Relaxed point defects in SnS2 (Fd-3m)

Each is one defect in a periodic cell, named by the atoms that it adds and removes. Nearby atoms may have rearranged, and its site needn't be the most stable one. Unless it was free, the lattice is the bulk crystal's, which may come from another functional.

One S vacancy (S31Sn16, charge +2), loosely relaxed in r2SCAN:
47
Lattice="0 10.4399 0 -10.4399 0 0 0 0 10.4399" pbc="T T T"
Sn -5.217 5.221 0.005
Sn -2.595 7.842 0.009
S -7.835 0.11 0.101
S -10.326 2.603 0.102
S -2.645 5.256 0.055
S -5.18 7.793 0.061
S -10.31 0.129 2.605
S -2.71 2.637 2.644
Sn -0.277 2.637 2.622
S -0.021 5.143 2.622
S -5.198 5.241 2.59
Sn -2.64 5.266 2.623
S -7.804 7.732 2.646
Sn -5.176 7.799 2.628
S -2.615 7.828 2.595
Sn -7.802 10.163 2.621
S -5.296 10.418 2.619
S -0.023 2.636 5.139
S -7.804 10.411 5.138
Sn -5.214 0.007 5.223
S -5.193 2.59 5.237
Sn -10.43 5.225 5.225
S -7.848 5.243 5.234
S -2.567 5.186 5.19
S -5.251 7.869 5.195
S -2.643 0.055 5.255
Sn -2.631 2.621 5.266
S -10.382 7.796 5.254
Sn -7.816 7.804 5.268
S -7.796 2.647 7.718
Sn -2.598 0.008 7.843
S -5.182 0.057 7.795
Sn -5.173 2.626 7.801
S -2.61 2.595 7.829
S -10.384 5.253 7.797
Sn -7.815 5.269 7.797
Sn -10.429 7.837 7.842
S -7.842 7.832 7.831
S -5.248 5.193 7.865
S -2.563 7.873 7.876
S -0.009 10.425 7.87
Sn -7.813 2.623 10.149
S -5.301 2.628 10.419
S -7.809 5.134 10.416
S -0.008 7.877 10.435
S -2.562 10.43 10.436
Sn -0.01 10.428 10.422

One S vacancy (S31Sn16, charge -2), relaxed in r2SCAN:
47
Lattice="0 10.4399 0 -10.4399 0 0 0 0 10.4399" pbc="T T T"
S -0.128 2.565 0.005
S -2.639 5.271 0.027
S -5.124 7.845 0.028
Sn -7.758 2.591 0.276
S -0.147 0.047 2.526
Sn -0.417 2.507 2.468
Sn -7.764 0.228 2.572
S -0.044 5.055 2.583
S -5.232 5.314 2.576
Sn -2.668 5.269 2.606
S -2.607 7.789 2.604
Sn -5.214 7.89 2.614
S -2.858 2.676 2.677
S -7.775 8.002 2.669
S -5.023 10.395 2.691
S -0.053 2.587 5.034
Sn -10.384 5.175 5.179
S -7.839 5.237 5.227
S -2.537 5.182 5.185
S -10.395 7.76 5.211
S -5.223 7.813 5.197
Sn -7.805 7.867 5.212
Sn -5.238 10.398 5.242
S -2.654 0.038 5.256
S -5.222 2.57 5.309
Sn -2.655 2.61 5.265
S -7.745 10.382 5.398
S -5.141 0.025 7.828
S -2.598 2.596 7.78
S -10.408 5.211 7.761
S -5.222 5.2 7.823
Sn -10.438 7.797 7.802
S -7.867 7.771 7.772
S -2.563 7.821 7.843
Sn -2.578 10.426 7.83
S -0.017 10.376 7.812
Sn -5.217 2.614 7.896
Sn -7.812 5.202 7.872
S -7.78 2.662 8.044
S -7.894 10.306 10.307
S -5.02 2.693 10.388
Sn -5.225 5.247 10.402
S -7.736 5.398 10.384
Sn -2.578 7.832 10.434
S -0.036 7.818 10.379
Sn -10.358 10.43 10.403
S -2.519 10.386 10.392

One S vacancy (S31Sn16, charge +1, atomic moments summing to 0.6 μB), relaxed in r2SCAN:
47
Lattice="0 10.4399 0 -10.4399 0 0 0 0 10.4399" pbc="T T T"
S -7.851 0.097 0.05
S -10.342 2.585 0.048
Sn -5.217 5.221 0.025
S -2.641 5.241 0.044
S -5.195 7.798 0.048
Sn -2.613 7.824 0.015
Sn -0.025 10.412 0.009
S -10.426 0.012 2.597
S -2.602 2.641 2.642
Sn -0.122 2.599 2.644
Sn -2.614 5.244 2.622
S -0.018 5.173 2.637
S -5.19 5.251 2.596
S -7.799 7.828 2.636
Sn -5.197 7.825 2.625
S -2.632 7.811 2.604
Sn -7.843 10.307 2.642
S -5.271 10.423 2.636
Sn -5.215 0.01 5.219
S -5.171 2.596 5.226
Sn -2.604 2.618 5.249
S -0.022 2.634 5.213
Sn -10.427 5.222 5.219
S -2.564 5.186 5.199
S -7.841 5.271 5.229
Sn -7.815 7.838 5.244
S -5.246 7.872 5.203
S -7.805 10.422 5.209
S -2.637 0.048 5.26
S -10.385 7.801 5.263
S -7.787 2.649 7.682
Sn -2.603 0.007 7.843
S -5.186 0.061 7.796
Sn -5.174 2.63 7.791
S -2.624 2.599 7.827
S -10.377 5.253 7.796
Sn -7.807 5.263 7.793
Sn -10.434 7.835 7.845
S -7.842 7.813 7.821
S -5.239 5.198 7.88
S -2.571 7.871 7.881
S -0.022 10.417 7.876
Sn -7.846 2.593 10.115
S -5.325 2.632 10.41
S -7.806 5.114 10.413
S -0.029 7.843 10.427
S -2.595 10.407 10.424

One S vacancy (S31Sn16, charge -1, atomic moments summing to 0.7 μB), loosely relaxed in r2SCAN:
47
Lattice="0 10.4399 0 -10.4399 0 0 0 0 10.4399" pbc="T T T"
S -0.029 2.564 0.037
S -2.666 5.237 0.046
S -5.151 7.817 0.032
Sn -2.59 7.811 0.001
Sn -10.385 10.395 0.003
Sn -0.366 2.514 2.522
S -0.114 0.055 2.554
Sn -7.724 0.331 2.62
S -0.039 5.059 2.592
S -5.237 5.313 2.585
Sn -2.668 5.255 2.623
S -2.619 7.771 2.597
Sn -5.228 7.902 2.619
S -7.784 8.101 2.648
S -2.805 2.668 2.669
S -5.012 10.401 2.698
S -0.046 2.6 5.076
Sn -10.4 5.194 5.178
S -2.549 5.183 5.197
S -7.849 5.272 5.211
S -10.389 7.776 5.236
S -5.223 7.82 5.204
Sn -7.803 7.895 5.201
Sn -5.216 10.397 5.243
S -2.635 0.043 5.278
S -5.198 2.578 5.289
Sn -2.642 2.614 5.273
S -7.731 10.406 5.386
S -5.141 0.024 7.828
S -2.601 2.604 7.807
S -10.399 5.213 7.754
Sn -7.814 5.219 7.828
Sn -10.436 7.798 7.823
S -7.864 7.766 7.79
Sn -2.583 10.432 7.844
Sn -5.189 2.605 7.855
S -7.782 2.658 7.881
S -5.233 5.184 7.853
S -2.565 7.834 7.862
S -0.031 10.377 7.852
S -7.892 10.363 10.291
Sn -7.789 2.526 10.434
S -5.14 2.65 10.395
S -7.781 5.239 10.393
Sn -5.247 5.229 10.436
S -0.033 7.805 10.403
S -2.535 10.379 10.402

One Sn vacancy (S32Sn15, charge -4), relaxed in r2SCAN:
47
Lattice="0 10.4399 0 -10.4399 0 0 0 0 10.4399" pbc="T T T"
Sn -7.942 2.49 0.013
Sn -5.214 5.221 0.004
S -2.667 5.275 0.031
S -5.158 7.769 0.031
S -7.706 0.041 0.059
S -10.391 2.728 0.059
Sn -7.939 0.002 2.504
Sn -10.431 2.495 2.504
S -7.839 2.595 2.6
Sn -2.587 5.224 2.585
S -5.175 5.258 2.606
Sn -5.21 7.845 2.585
S -2.637 7.798 2.589
S -2.606 2.65 2.651
S -0.037 5.176 2.67
S -7.784 7.827 2.652
S -5.257 10.396 2.671
S -10.383 0.052 2.79
Sn -2.601 2.604 5.217
S -0.043 2.679 5.172
Sn -10.436 5.217 5.218
S -2.601 5.187 5.174
Sn -7.828 7.831 5.217
S -5.246 7.833 5.175
S -7.754 10.389 5.172
Sn -5.216 10.438 5.22
S -2.678 0.046 5.265
S -5.183 2.602 5.254
S -7.831 5.249 5.256
S -10.387 7.755 5.265
S -0.048 10.385 7.646
S -5.173 0.034 7.769
S -7.795 2.638 7.845
Sn -5.221 2.584 7.843
S -2.648 2.603 7.783
Sn -7.848 5.211 7.845
S -5.259 5.173 7.843
S -10.399 5.261 7.767
S -7.831 7.785 7.783
S -2.6 7.835 7.834
Sn -0.006 7.941 7.933
Sn -2.492 10.429 7.933
S -5.274 2.672 10.397
S -7.762 5.161 10.399
S -0.04 7.707 10.379
Sn -2.49 7.945 10.421
S -2.726 10.395 10.38

One Sn vacancy (S32Sn15, charge -3, atomic moments summing to 0.6 μB), relaxed in r2SCAN:
47
Lattice="0 10.4399 0 -10.4399 0 0 0 0 10.4399" pbc="T T T"
Sn -7.923 2.511 0.013
Sn -5.214 5.219 0.001
S -2.663 5.268 0.028
S -5.166 7.769 0.027
S -7.709 0.047 0.061
S -10.388 2.725 0.06
Sn -7.895 0.012 2.508
Sn -10.42 2.54 2.508
S -7.831 2.602 2.605
S -2.589 2.656 2.649
Sn -2.596 5.229 2.585
S -5.18 5.255 2.6
S -7.776 7.844 2.649
Sn -5.202 7.838 2.584
S -2.633 7.799 2.589
S -10.386 0.049 2.688
S -0.032 5.192 2.671
S -5.242 10.402 2.671
Sn -2.599 2.6 5.217
S -0.032 2.656 5.157
Sn -10.435 5.217 5.217
S -2.589 5.181 5.175
Sn -7.833 7.834 5.217
S -5.253 7.843 5.175
S -7.777 10.401 5.158
Sn -5.216 10.437 5.217
S -2.656 0.034 5.28
S -5.18 2.591 5.26
S -7.841 5.253 5.259
S -10.399 7.778 5.279
S -0.048 10.385 7.749
S -5.191 0.027 7.761
S -7.795 2.639 7.846
Sn -5.225 2.59 7.849
S -2.651 2.592 7.785
S -10.406 5.242 7.762
Sn -7.843 5.208 7.849
S -5.26 5.174 7.841
S -7.841 7.782 7.785
S -2.599 7.834 7.832
Sn -0.01 7.895 7.928
Sn -2.539 10.423 7.929
S -5.267 2.669 10.406
S -7.764 5.167 10.406
S -0.047 7.712 10.376
Sn -2.511 7.924 10.423
S -2.723 10.387 10.377

One interstitial Sn atom (S32Sn17, charge +4), loosely relaxed in r2SCAN:
49
Lattice="0 10.4399 0 -10.4399 0 0 0 0 10.4399" pbc="T T T"
S -5.267 2.66 0.042
S -7.781 5.173 0.042
S -2.658 5.248 0.049
S -5.192 7.783 0.049
S -7.846 0.06 0.061
S -10.38 2.595 0.061
S -5.144 5.297 2.534
S -10.388 0.052 2.599
S -7.898 2.542 2.555
Sn -0.142 2.594 2.599
Sn -2.463 5.238 2.594
S -2.658 7.782 2.582
Sn -5.202 7.977 2.594
Sn -7.846 10.298 2.6
S -5.265 0.042 2.658
S -2.651 2.659 2.659
S -10.398 5.174 2.658
S -7.781 7.788 2.659
Sn -6.515 3.925 3.907
S -7.783 0.028 5.175
S -2.669 0.06 5.238
Sn -2.483 2.599 5.233
S -10.413 2.658 5.174
S -2.652 5.173 5.172
Sn -0.142 5.233 5.238
S -10.381 7.772 5.238
S -5.267 7.788 5.172
Sn -7.841 7.957 5.233
Sn -5.208 10.297 5.238
S -5.164 2.541 5.29
S -7.898 5.276 5.29
S -5.208 0.052 7.779
S -2.669 2.594 7.772
S -7.783 2.658 7.805
S -10.388 5.232 7.779
S -5.266 5.174 7.79
S -7.845 7.771 7.772
Sn -0.011 7.845 7.843
Sn -2.594 10.429 7.843
S -2.58 7.859 7.85
S -0.023 10.416 7.855
Sn -5.208 2.594 7.973
Sn -7.847 5.232 7.973
Sn -7.841 2.599 10.315
Sn -5.202 5.238 10.294
Sn -2.586 7.853 10.418
S -0.019 7.859 10.411
S -2.581 10.421 10.413
Sn -0.011 10.429 10.426

One interstitial Sn atom (S32Sn17, charge +2), relaxed in r2SCAN:
49
Lattice="0 10.4399 0 -10.4399 0 0 0 0 10.4399" pbc="T T T"
Sn -0.05 0.011 0.022
Sn -2.629 7.861 0.019
S -0.067 7.886 0.001
S -2.622 10.428 0.012
S -7.898 0.08 0.063
S -0.044 2.607 0.052
S -2.69 5.275 0.087
S -5.225 7.847 0.057
S -0.017 0.056 2.624
S -7.9 2.606 2.562
Sn -5.248 2.641 2.637
Sn -0.026 2.64 2.64
S -5.214 5.285 2.605
S -2.665 7.849 2.614
Sn -5.248 7.858 2.639
Sn -7.927 10.39 2.628
S -2.592 2.665 2.711
S -0.03 5.225 2.651
Sn -2.559 5.32 2.651
S -7.831 7.861 2.662
S -5.271 10.431 2.664
S -0.005 2.668 5.229
S -2.592 5.201 5.217
S -5.269 7.863 5.222
S -7.802 10.438 5.194
S -2.669 0.084 5.29
S -5.17 2.607 5.288
Sn -2.533 2.643 5.349
S -7.869 5.285 5.261
Sn -0.001 5.265 5.255
S -10.429 7.832 5.261
Sn -7.866 7.853 5.26
Sn -5.236 10.392 5.317
S -5.238 0.055 7.847
S -7.83 2.67 7.837
S -10.431 5.269 7.824
Sn -7.863 5.268 7.832
S -7.869 7.834 7.823
Sn -2.634 0.014 7.88
Sn -5.246 2.636 7.857
S -2.661 2.61 7.875
S -5.259 5.216 7.86
S -2.611 7.889 7.897
Sn -0.021 7.854 7.852
S -0.066 10.437 7.894
Sn -7.958 2.638 10.365
S -5.32 2.665 10.425
S -7.823 5.197 10.421
Sn -5.256 5.318 10.39

One interstitial Sn atom (S32Sn17, charge +3, atomic moments summing to 0.7 μB), relaxed in r2SCAN:
49
Lattice="0 10.4399 0 -10.4399 0 0 0 0 10.4399" pbc="T T T"
S -2.62 0 0.009
Sn -0.05 0.008 0.016
S -5.307 2.678 0.037
Sn -2.621 7.872 0.013
S -0.06 7.887 0.005
S -7.897 0.079 0.072
S -0.036 2.614 0.077
S -2.689 5.28 0.081
S -5.225 7.855 0.079
S -0.024 0.077 2.627
S -7.844 2.597 2.578
Sn -5.245 2.639 2.638
Sn -0.024 2.636 2.636
S -5.206 5.233 2.596
Sn -2.557 5.328 2.642
Sn -5.244 7.858 2.635
S -2.687 7.857 2.618
Sn -7.937 10.388 2.632
S -5.286 0.043 2.678
S -2.643 2.678 2.698
S -0.03 5.195 2.651
S -7.802 7.86 2.66
S -5.185 2.596 5.237
S -0.016 2.662 5.194
S -2.593 5.199 5.2
S -5.268 7.859 5.193
S -7.801 10.434 5.191
S -2.68 0.082 5.289
Sn -2.545 2.641 5.338
S -7.871 5.275 5.264
Sn -0.001 5.267 5.263
S -10.433 7.828 5.266
Sn -7.873 7.844 5.265
Sn -5.241 10.388 5.327
S -7.802 2.661 7.849
S -10.432 5.268 7.824
Sn -7.87 5.267 7.833
S -7.872 7.828 7.824
Sn -2.626 0.01 7.881
S -0.064 0.004 7.893
S -5.238 0.08 7.854
Sn -5.245 2.636 7.857
S -2.688 2.616 7.866
S -5.256 5.193 7.86
S -2.613 7.889 7.893
Sn -0.023 7.856 7.856
Sn -7.947 2.638 10.378
S -7.81 5.196 10.425
Sn -5.25 5.326 10.387

Sn in place of one S atom (S31Sn17, charge -2), loosely relaxed in r2SCAN:
48
Lattice="0 10.4399 0 -10.4399 0 0 0 0 10.4399" pbc="T T T"
Sn -10.436 0.002 0.007
Sn -7.901 2.536 0.002
S -2.646 5.266 0.004
S -5.174 7.793 0.007
Sn -7.905 0.015 2.55
Sn -10.426 2.535 2.548
S -0.116 10.324 2.53
S -5.184 5.257 2.56
Sn -2.573 5.254 2.596
S -2.635 7.807 2.558
Sn -5.188 7.869 2.598
S -2.534 2.673 2.664
S -0.061 5.353 2.676
S -7.768 7.905 2.662
S -5.088 10.381 2.678
Sn -7.543 2.9 2.84
Sn -2.575 2.618 5.246
S -2.629 5.199 5.182
Sn -0.047 5.219 5.207
S -5.238 7.814 5.185
Sn -7.819 7.866 5.245
Sn -5.216 10.396 5.208
S -2.628 0.032 5.261
S -5.162 2.551 5.257
S -0.077 2.676 5.329
S -7.891 5.279 5.258
S -10.406 7.807 5.262
S -7.759 10.365 5.328
S -5.18 0.016 7.794
S -2.652 2.596 7.79
S -5.249 5.19 7.822
S -10.423 5.259 7.793
S -7.842 7.788 7.788
S -2.599 7.84 7.836
Sn -0.006 7.826 7.822
Sn -2.614 10.433 7.821
Sn -5.201 2.604 7.856
S -7.786 2.654 7.896
Sn -7.835 5.239 7.858
S -0.049 10.389 7.85
S -0.097 2.522 10.332
S -7.916 10.343 10.333
S -5.125 2.655 10.358
Sn -5.238 5.199 10.405
S -7.783 5.314 10.359
Sn -2.618 7.822 10.405
S -0.061 7.844 10.378
S -2.597 10.379 10.379

Sn in place of one S atom (S31Sn17, charge -1, atomic moments summing to 0.7 μB), loosely relaxed in r2SCAN:
48
Lattice="0 10.4399 0 -10.4399 0 0 0 0 10.4399" pbc="T T T"
Sn -10.427 0.012 0.043
S -5.181 7.793 0.001
S -5.199 5.242 2.525
S -2.636 7.805 2.55
S -2.523 2.67 2.647
Sn -2.584 5.251 2.588
S -7.771 7.915 2.647
Sn -5.19 7.857 2.59
S -0.077 10.361 2.563
Sn -7.868 0.023 2.664
Sn -10.416 2.57 2.663
S -0.079 5.349 2.686
S -5.089 10.363 2.684
Sn -7.543 2.896 2.779
S -5.204 2.52 5.205
Sn -2.611 2.619 5.227
S -7.919 5.236 5.203
S -2.667 5.195 5.176
Sn -0.093 5.245 5.22
Sn -7.82 7.828 5.227
S -5.244 7.77 5.178
Sn -5.196 10.345 5.217
S -2.618 0.036 5.278
S -10.403 7.823 5.279
S -0.115 2.685 5.35
S -7.756 10.325 5.351
S -5.167 0.012 7.793
Sn -2.589 0.009 7.841
S -7.793 2.646 7.817
Sn -5.207 2.592 7.806
S -2.666 2.605 7.789
Sn -7.849 5.233 7.804
S -5.267 5.174 7.8
S -10.428 5.273 7.795
S -7.835 7.773 7.789
Sn -10.431 7.851 7.842
S -2.584 7.856 7.848
S -0.021 10.418 7.883
Sn -7.868 2.571 10.34
S -5.211 2.636 10.335
S -7.803 5.228 10.334
S -0.003 2.563 10.404
Sn -5.229 5.21 10.383
S -2.646 5.259 10.439
Sn -2.608 7.831 10.409
S -0.038 7.856 10.402
S -7.876 10.436 10.405
S -2.583 10.401 10.401
